Relaxed point defects in Mg2C3 (Pnnm)

Each is one defect in a periodic cell, named by the atoms that it adds and removes. Nearby atoms may have rearranged, and its site needn't be the most stable one. Unless it was free, the lattice is the bulk crystal's, which may come from another functional.

One interstitial P atom (C48Mg32P, charge +3), loosely relaxed in HSE06:
81
Lattice="-10.5282 0 0 -5.2641 -6.4013 7.435 -5.2641 6.4013 7.435" pbc="T T T"
Mg -12.662 -1.323 3.705
Mg -7.35 -1.32 3.654
C -9.453 -0.73 3.693
C -4.216 -0.735 3.703
C -10.557 -0.017 3.743
C -5.304 0.014 3.683
C -6.386 0.765 3.675
Mg -8.471 1.321 3.665
C -11.673 0.691 3.81
Mg -3.25 1.329 3.767
Mg -5.966 -4.45 5.252
C -7.91 -3.171 5.536
C -6.852 -2.386 5.507
C -8.994 2.438 5.514
C -7.906 3.178 5.511
C -6.812 3.921 5.51
Mg -4.736 4.5 5.499
Mg -11.01 -4.614 5.6
C -8.957 -3.974 5.563
C -12.081 -2.512 5.584
Mg -9.918 -1.857 5.56
Mg -4.813 -1.67 5.583
Mg -11.098 1.85 5.6
Mg -5.855 1.851 5.558
C -14.279 2.483 5.578
C -13.172 3.196 5.571
C -12.059 3.911 5.565
Mg -9.957 4.523 5.552
C -13.172 -3.16 5.738
C -14.315 -3.915 5.878
C -15.669 -6.232 7.431
C -11.494 -5.804 7.431
Mg -13.479 -5.323 7.43
C -5.946 -5.11 7.431
Mg -8.321 -5.017 7.431
P -15.349 -3.638 7.431
Mg -7.36 -1.334 7.43
Mg -12.631 -1.233 7.431
C -9.475 -0.782 7.431
C -14.681 -0.623 7.431
C -10.549 -0.014 7.431
C -5.281 0.067 7.431
C -11.62 0.756 7.431
C -6.402 0.759 7.431
Mg -8.502 1.321 7.43
Mg -13.723 1.408 7.431
Mg -7.302 4.783 7.431
Mg -12.51 4.893 7.431
C -14.815 5.619 7.431
C -9.25 5.628 7.431
C -10.364 6.308 7.431
C -14.315 -3.915 8.983
C -13.172 -3.16 9.124
Mg -11.01 -4.614 9.262
C -8.957 -3.973 9.298
C -7.911 -3.17 9.325
C -12.081 -2.512 9.278
Mg -9.918 -1.857 9.302
Mg -15.341 -1.67 9.279
Mg -16.383 1.851 9.303
Mg -11.098 1.85 9.261
C -8.994 2.438 9.347
C -14.28 2.482 9.283
C -13.173 3.196 9.291
C -12.059 3.911 9.297
Mg -9.958 4.523 9.31
C -6.852 -2.386 9.354
C -7.906 3.178 9.351
C -6.812 3.921 9.352
Mg -15.265 4.499 9.362
Mg -16.494 -4.45 9.61
C -10.556 -0.017 11.118
C -11.672 0.69 11.051
Mg -13.777 1.328 11.094
Mg -17.877 -1.32 11.208
Mg -12.662 -1.324 11.158
C -14.744 -0.735 11.159
C -9.453 -0.73 11.168
C -15.832 0.014 11.178
C -16.914 0.765 11.186
Mg -8.471 1.321 11.196

One interstitial P atom (C48Mg32P, charge +2, atomic moments summing to 0.5 μB), loosely relaxed in HSE06:
81
Lattice="-10.5282 0 0 -5.2641 -6.4013 7.435 -5.2641 6.4013 7.435" pbc="T T T"
Mg -11.289 1.926 2.302
Mg -8.464 1.302 3.636
Mg -7.327 -1.349 3.729
C -4.214 -0.778 3.741
C -9.443 -0.745 3.732
C -5.294 -0.023 3.705
C -6.373 0.738 3.673
Mg -12.639 -1.396 3.758
C -10.551 -0.045 3.801
Mg -3.269 1.27 3.807
C -11.68 0.643 3.895
Mg -5.792 -4.479 5.306
C -14.188 -3.981 5.352
Mg -11.026 -4.567 5.522
C -13.105 -3.233 5.469
C -8.992 2.428 5.486
C -7.906 3.171 5.521
Mg -4.732 4.488 5.535
C -8.951 -3.981 5.579
C -7.878 -3.218 5.569
C -12.028 -2.494 5.62
C -6.803 -2.453 5.566
Mg -9.938 -1.882 5.603
Mg -4.702 -1.849 5.61
Mg -5.847 1.829 5.555
C -14.27 2.456 5.603
C -13.17 3.182 5.612
C -12.066 3.91 5.628
C -6.815 3.917 5.551
Mg -9.961 4.516 5.597
Mg -11.097 1.835 5.652
Mg -13.546 -5.164 7.147
C -11.553 -5.756 7.365
Mg -8.358 -5.03 7.443
Mg -12.607 -1.316 7.407
C -5.266 0.013 7.426
C -6.373 0.729 7.407
Mg -8.474 1.298 7.372
Mg -7.327 4.856 7.446
C -14.78 5.631 7.444
C -10.43 6.351 7.404
C -15.68 -6.26 7.496
C -6.019 -5.196 7.538
Mg -7.342 -1.356 7.453
C -9.448 -0.786 7.459
C -14.681 -0.697 7.463
C -10.534 -0.034 7.465
C -11.618 0.716 7.468
Mg -13.718 1.352 7.459
Mg -12.553 4.966 7.482
C -9.315 5.659 7.451
P -15.537 -3.645 7.689
C -14.339 -3.957 9.063
Mg -11.062 -4.629 9.242
C -13.207 -3.199 9.179
C -8.99 2.447 9.197
C -8.977 -4.005 9.327
C -12.109 -2.539 9.308
Mg -9.94 -1.887 9.315
Mg -16.356 1.853 9.26
Mg -11.094 1.851 9.264
C -14.261 2.469 9.298
C -13.162 3.197 9.311
C -7.901 3.18 9.272
C -12.059 3.924 9.33
C -6.809 3.925 9.337
Mg -9.956 4.527 9.313
C -7.94 -3.189 9.378
C -6.89 -2.392 9.426
Mg -15.349 -1.658 9.358
Mg -15.253 4.509 9.375
Mg -8.438 1.29 10.996
C -10.55 -0.034 11.135
C -16.881 0.73 11.109
C -11.649 0.695 11.088
Mg -13.737 1.329 11.131
Mg -12.637 -1.342 11.17
C -9.458 -0.766 11.173
C -14.704 -0.749 11.217
C -15.794 -0.007 11.166
Mg -17.886 -1.324 11.27

One interstitial P atom (C48Mg32P, charge +1), loosely relaxed in HSE06:
81
Lattice="-10.5282 0 0 -5.2641 -6.4013 7.435 -5.2641 6.4013 7.435" pbc="T T T"
Mg -7.339 -1.336 3.736
C -9.469 -0.753 3.73
C -5.302 -0.017 3.709
C -6.388 0.735 3.665
Mg -8.485 1.3 3.744
Mg -12.651 -1.4 3.768
C -4.219 -0.763 3.752
C -10.576 -0.04 3.786
Mg -3.279 1.278 3.762
C -11.695 0.658 3.868
C -3.706 -3.889 5.068
C -13.138 -3.218 5.324
Mg -5.805 -4.43 5.375
Mg -10.981 -4.541 5.511
Mg -5.853 1.815 5.55
C -6.83 3.906 5.546
Mg -4.746 4.461 5.521
C -8.927 -3.968 5.601
C -7.865 -3.183 5.59
C -12.058 -2.52 5.637
C -6.805 -2.407 5.585
Mg -9.964 -1.876 5.609
C -14.27 2.443 5.584
C -9.014 2.43 5.57
C -13.174 3.173 5.597
C -7.926 3.162 5.559
C -12.073 3.905 5.619
Mg -9.966 4.522 5.595
Mg -4.69 -1.854 5.657
Mg -11.115 1.824 5.652
Mg -13.505 -5.363 6.615
C -11.557 -5.8 7.296
C -5.269 0.029 7.44
C -6.386 0.734 7.41
Mg -8.479 1.28 7.37
Mg -7.302 4.859 7.44
C -14.75 5.546 7.391
C -10.415 6.339 7.367
C -15.603 -6.298 7.509
Mg -8.297 -5.028 7.472
Mg -12.631 -1.377 7.458
Mg -7.35 -1.349 7.463
C -9.469 -0.789 7.467
C -14.681 -0.665 7.482
C -10.556 -0.04 7.472
C -11.639 0.709 7.477
Mg -13.72 1.345 7.453
Mg -12.557 4.94 7.499
C -9.286 5.673 7.459
C -5.902 -5.21 7.607
P -15.037 -3.882 7.763
C -9.009 2.469 9.118
Mg -11.138 -4.617 9.192
C -7.915 3.185 9.231
C -9.011 -4.005 9.303
C -7.971 -3.189 9.345
C -12.103 -2.536 9.339
Mg -9.967 -1.903 9.326
Mg -15.365 -1.714 9.339
Mg -16.354 1.854 9.258
Mg -11.104 1.853 9.271
C -14.26 2.47 9.302
C -13.163 3.197 9.323
C -12.058 3.922 9.349
C -6.819 3.921 9.34
Mg -9.952 4.54 9.324
C -6.933 -2.376 9.395
Mg -15.26 4.517 9.351
C -14.424 -3.772 9.543
C -13.236 -3.149 9.482
Mg -16.528 -4.392 9.732
Mg -8.446 1.28 10.855
C -16.904 0.748 11.11
C -11.651 0.719 11.131
Mg -12.649 -1.335 11.178
C -9.467 -0.754 11.177
C -14.715 -0.709 11.223
C -15.807 0.017 11.164
C -10.559 -0.017 11.16
Mg -13.733 1.346 11.151
Mg -17.889 -1.324 11.251

One interstitial P atom (C48Mg32P, atomic moments summing to 0.5 μB), loosely relaxed in HSE06:
81
Lattice="-10.5282 0 0 -5.2641 -6.4013 7.435 -5.2641 6.4013 7.435" pbc="T T T"
Mg -5.677 1.636 1.975
Mg -12.605 -1.327 3.494
Mg -7.358 -1.397 3.713
C -9.45 -0.785 3.729
C -4.161 -0.765 3.658
C -5.267 -0.056 3.751
C -10.53 -0.038 3.752
C -11.621 0.707 3.772
C -6.372 0.654 3.835
Mg -8.462 1.263 3.834
Mg -3.172 1.315 3.802
C -12.092 -2.503 5.204
C -13.189 -3.219 5.345
C -14.268 -3.951 5.536
Mg -4.761 -1.909 5.505
C -12.066 3.957 5.543
Mg -9.955 4.551 5.543
Mg -11.104 -4.58 5.596
Mg -5.826 -4.565 5.575
C -8.998 -3.985 5.591
C -7.916 -3.234 5.58
C -6.832 -2.483 5.567
Mg -9.991 -1.916 5.609
Mg -11.066 1.905 5.571
Mg -5.817 1.895 5.598
C -14.242 2.468 5.613
C -8.97 2.491 5.585
C -13.152 3.213 5.574
C -7.873 3.225 5.593
C -6.778 3.953 5.601
Mg -4.682 4.559 5.562
Mg -12.731 -0.988 6.722
C -14.739 -0.697 7.304
C -15.772 -6.377 7.43
C -6.344 -5.646 7.436
Mg -8.445 -5.07 7.444
Mg -7.319 -1.303 7.406
C -9.393 -0.648 7.412
C -10.501 0.053 7.407
C -5.292 0.062 7.376
C -11.612 0.787 7.392
Mg -8.451 1.403 7.436
Mg -12.625 5.052 7.418
Mg -7.292 5.082 7.395
C -9.375 5.633 7.406
C -14.688 5.683 7.421
C -10.493 6.329 7.435
C -11.618 -5.793 7.467
Mg -13.634 -4.925 7.466
C -6.362 0.807 7.464
Mg -13.742 1.424 7.508
P -11.807 -2.896 7.849
C -6.793 -2.425 9.25
Mg -9.934 -1.921 9.247
Mg -15.193 -1.85 9.2
C -7.884 3.2 9.238
C -6.787 3.927 9.175
Mg -9.962 4.51 9.245
Mg -16.455 -4.58 9.33
C -7.854 -3.21 9.307
Mg -11.081 1.846 9.283
Mg -16.356 1.878 9.333
C -14.256 2.473 9.349
C -8.977 2.464 9.303
C -13.157 3.202 9.312
C -12.063 3.934 9.274
Mg -15.224 4.547 9.262
C -14.397 -4.025 9.435
C -8.899 -4.014 9.366
C -13.289 -3.397 9.6
C -12.09 -2.771 9.675
Mg -17.85 -1.343 11.113
C -14.685 -0.753 11.104
C -9.434 -0.764 11.105
C -15.781 -0.016 11.131
C -10.519 -0.017 11.118
C -11.608 0.732 11.139
Mg -8.454 1.323 11.13
Mg -12.576 -1.324 11.227
C -16.875 0.718 11.158
Mg -13.719 1.322 11.162

One interstitial P atom (C48Mg32P, charge -1), loosely relaxed in HSE06:
81
Lattice="-10.5282 0 0 -5.2641 -6.4013 7.435 -5.2641 6.4013 7.435" pbc="T T T"
Mg -12.613 -1.327 3.497
Mg -7.365 -1.401 3.73
C -4.167 -0.772 3.651
C -5.276 -0.062 3.733
C -9.462 -0.801 3.755
C -10.537 -0.046 3.758
C -6.381 0.642 3.812
C -11.623 0.708 3.755
Mg -8.47 1.266 3.799
Mg -3.188 1.31 3.774
C -12.103 -2.52 5.182
C -13.199 -3.227 5.34
Mg -4.754 -1.905 5.512
Mg -11.064 1.901 5.549
C -12.07 3.943 5.528
Mg -9.952 4.554 5.543
Mg -5.827 -4.566 5.591
C -14.281 -3.955 5.551
C -8.996 -3.995 5.61
C -7.92 -3.237 5.598
C -6.837 -2.479 5.583
Mg -5.832 1.886 5.57
C -14.254 2.467 5.595
C -8.969 2.488 5.57
C -13.159 3.205 5.556
C -7.874 3.223 5.584
C -6.78 3.952 5.598
Mg -4.691 4.557 5.551
Mg -11.123 -4.58 5.7
Mg -10.019 -1.925 5.662
Mg -12.743 -0.958 6.735
C -14.762 -0.655 7.291
C -15.769 -6.391 7.439
C -6.332 -5.648 7.448
Mg -7.327 -1.289 7.417
C -9.398 -0.617 7.429
C -10.503 0.088 7.411
C -5.316 0.096 7.371
C -11.609 0.831 7.386
Mg -8.466 1.426 7.435
Mg -12.651 5.01 7.418
Mg -7.282 5.076 7.395
C -14.702 5.646 7.426
C -9.35 5.61 7.395
C -10.502 6.263 7.438
C -11.64 -5.901 7.488
Mg -8.445 -5.105 7.456
Mg -13.602 -4.888 7.492
C -6.389 0.836 7.467
Mg -13.751 1.44 7.499
P -11.831 -2.842 7.787
C -6.794 -2.425 9.241
Mg -15.16 -1.876 9.17
Mg -9.977 -1.924 9.24
C -7.887 3.199 9.249
C -6.789 3.922 9.179
Mg -9.966 4.519 9.236
Mg -10.99 -4.726 9.34
Mg -16.412 -4.558 9.326
C -8.905 -4.011 9.348
C -7.858 -3.209 9.293
Mg -11.082 1.842 9.296
C -8.98 2.466 9.318
C -13.166 3.189 9.326
C -12.07 3.915 9.292
Mg -15.232 4.543 9.28
C -14.36 -4.006 9.435
Mg -16.369 1.87 9.356
C -14.269 2.465 9.357
C -13.224 -3.392 9.618
C -12.046 -2.779 9.724
Mg -17.848 -1.344 11.099
C -14.699 -0.757 11.093
C -9.436 -0.757 11.103
C -15.791 -0.016 11.143
C -10.524 -0.016 11.123
C -11.618 0.728 11.147
Mg -12.592 -1.33 11.215
C -16.879 0.724 11.195
Mg -13.738 1.318 11.179
Mg -8.457 1.331 11.157

One interstitial P atom (C48Mg32P, charge -3), loosely relaxed in HSE06:
81
Lattice="-10.5282 0 0 -5.2641 -6.4013 7.435 -5.2641 6.4013 7.435" pbc="T T T"
Mg -7.375 -1.299 3.562
Mg -12.568 -1.357 3.729
C -4.133 -0.752 3.661
C -9.479 -0.742 3.699
C -10.557 0.017 3.703
C -5.225 -0.022 3.721
C -11.635 0.768 3.717
Mg -3.204 1.357 3.677
C -6.312 0.713 3.769
Mg -8.412 1.247 3.951
C -14.106 -4.043 5.145
C -13.097 -3.251 5.301
C -6.948 -2.401 5.279
C -7.969 -3.194 5.405
Mg -11.133 -4.509 5.533
Mg -4.695 -1.836 5.484
C -14.244 2.506 5.544
Mg -5.786 -4.519 5.579
C -9.022 -4.005 5.586
C -12.069 -2.421 5.558
Mg -9.96 -1.914 5.565
Mg -5.797 1.837 5.625
Mg -11.087 1.866 5.58
C -13.153 3.238 5.588
C -7.908 3.172 5.613
C -6.817 3.908 5.563
C -12.056 3.966 5.648
Mg -9.966 4.522 5.59
Mg -4.735 4.574 5.603
C -9.003 2.447 5.677
C -10.583 -6.385 7.431
C -6.512 -5.908 7.43
C -11.643 -5.603 7.43
Mg -8.506 -5.087 7.431
Mg -13.757 -4.88 7.43
P -15.532 -3.146 7.425
Mg -7.189 -1.503 7.43
Mg -12.663 -1.399 7.432
C -9.421 -0.822 7.431
C -14.552 -0.376 7.439
C -10.484 -0.043 7.431
C -15.717 0.174 7.433
C -6.413 0.722 7.429
C -11.531 0.766 7.43
Mg -8.454 1.226 7.43
Mg -13.581 1.479 7.432
Mg -7.44 4.958 7.431
Mg -12.63 5.159 7.431
C -9.527 5.625 7.432
C -14.694 5.699 7.431
C -5.362 6.295 7.431
Mg -16.326 1.836 9.234
C -9.004 2.447 9.183
C -7.908 3.172 9.248
C -12.055 3.966 9.214
Mg -16.314 -4.518 9.281
Mg -11.133 -4.509 9.327
C -9.021 -4.004 9.274
C -12.068 -2.422 9.304
Mg -9.961 -1.913 9.297
Mg -11.088 1.865 9.28
C -14.244 2.507 9.319
C -13.153 3.239 9.274
C -6.818 3.908 9.299
Mg -9.967 4.522 9.274
Mg -15.264 4.574 9.26
Mg -15.221 -1.831 9.378
C -7.969 -3.193 9.455
C -13.098 -3.251 9.561
C -6.947 -2.4 9.581
C -14.108 -4.041 9.715
Mg -8.411 1.246 10.909
Mg -12.568 -1.358 11.133
C -15.752 -0.023 11.142
C -16.84 0.713 11.091
C -11.634 0.767 11.144
C -14.661 -0.752 11.205
C -9.479 -0.743 11.164
C -10.557 0.017 11.159
Mg -13.733 1.356 11.183
Mg -17.902 -1.299 11.299
